Relaxed crystal structures

Ca3H5Cl (Cmcm), relaxed in r2SCAN:
{"group": "Cmcm", "cell": {"a": 3.733, "b": 12.432, "c": 10.633}, "sites": [["Ca", "4c", 0, 0.0801, 0.25], ["Ca", "8f", 0, 0.3757, 0.0426], ["H", "4a", 0, 0, 0], ["H", "8f", 0, 0.1932, 0.0696], ["H", "8f", 0, 0.4575, 0.64], ["Cl", "4c", 0, 0.847, 0.25]]}

BaHCl (P4/nmm), relaxed in r2SCAN:
{"group": "P4/nmm", "origin": 2, "cell": {"a": 4.401, "c": 7.236}, "sites": [["Ba", "2c", 0.25, 0.25, 0.2076], ["H", "2a", 0.75, 0.25, 0], ["Cl", "2c", 0.25, 0.25, 0.654]]}

Tl2Ca3Cl8 (C2/m), relaxed in r2SCAN:
{"group": "C2/m", "cell": {"a": 15.352, "b": 8.23, "c": 7.061, "beta": 108.81}, "sites": [["Tl", "4i", 0.2732, 0, 0.8397], ["Ca", "2a", 0, 0, 0], ["Ca", "4h", 0, 0.2583, 0.5], ["Cl", "4i", 0.0985, 0, 0.404], ["Cl", "4i", 0.3901, 0, 0.549], ["Cl", "8j", 0.1042, 0.2275, 0.8935]]}

Ca3GeH2 (Cmcm), relaxed in r2SCAN:
{"group": "Cmcm", "cell": {"a": 8.7, "b": 11.358, "c": 4.947}, "sites": [["Ca", "4c", 0, 0.111, 0.25], ["Ca", "8g", 0.1997, 0.382, 0.25], ["Ge", "4c", 0, 0.7029, 0.25], ["H", "8e", 0.1564, 0, 0]]}

Cs4Ca3H10 (I4/mmm), relaxed in r2SCAN:
{"group": "I4/mmm", "cell": {"a": 4.596, "c": 33.91}, "sites": [["Cs", "4e", 0, 0, 0.2965], ["Cs", "4e", 0, 0, 0.432], ["Ca", "2a", 0, 0, 0], ["Ca", "4e", 0, 0, 0.136], ["H", "4c", 0, 0.5, 0], ["H", "4e", 0, 0, 0.0679], ["H", "4e", 0, 0, 0.2034], ["H", "8g", 0, 0.5, 0.1363]]}

Tl3HCl4 (Pmn21), relaxed in r2SCAN:
{"group": "Pmn2_1", "cell": {"a": 8.262, "b": 7.795, "c": 8.181}, "sites": [["Tl", "2a", 0, 0.0156, 0], ["Tl", "4b", 0.2258, 0.4714, 0.4725], ["H", "2a", 0, 0.8198, 0.6799], ["Cl", "2a", 0, 0.3495, 0.8011], ["Cl", "2a", 0, 0.6545, 0.186], ["Cl", "4b", 0.1878, 0.8235, 0.691]]}

Tl2Ca3Cl8 (R-3m), relaxed in r2SCAN:
{"group": "R-3m", "cell": {"a": 8.19, "c": 21.952}, "sites": [["Tl", "6c", 0, 0, 0.1551], ["Ca", "9e", 0.5, 0, 0], ["Cl", "6c", 0, 0, 0.3993], ["Cl", "18h", 0.8213, 0.1787, 0.0687]]}
